Relaxed structures from a DFT study of gaseous SnCl2I2; name: dichlorodiiodotin

They can include metastable forms and fragments. An ion may have rearranged or come apart. Learned potentials proposed many of the starting structures.

The neutral form of SnCl2I2 (2 Cl, 2 I and 1 Sn atoms, singlet), relaxed in ωB97X-D3(BJ):
5
pbc="F F F"
Sn 0.027 0.009 -0.008
Cl 1.728 -1.187 -0.972
Cl 0.762 2.174 0.16
I -0.451 -0.927 2.371
I -2.066 -0.068 -1.55

The cation of SnCl2I2 (2 Cl, 2 I and 1 Sn atoms, charge +1, doublet), relaxed in ωB97X-D3(BJ):
5
pbc="F F F"
Sn 0.241 0.258 0.086
Cl 2.436 0.027 -0.312
Cl -0.377 2.181 1.059
I -0.953 -1.911 1.049
I -1.347 -0.556 -1.882

The anion of SnCl2I2 (2 Cl, 2 I and 1 Sn atoms, charge -1, doublet), relaxed in ωB97X-D3(BJ):
5
pbc="F F F"
Sn -0.231 -0.095 0.076
Cl 1.613 -1.214 -0.954
Cl 0.677 2.113 0.184
I -0.002 -0.939 2.775
I -2.058 0.135 -2.082
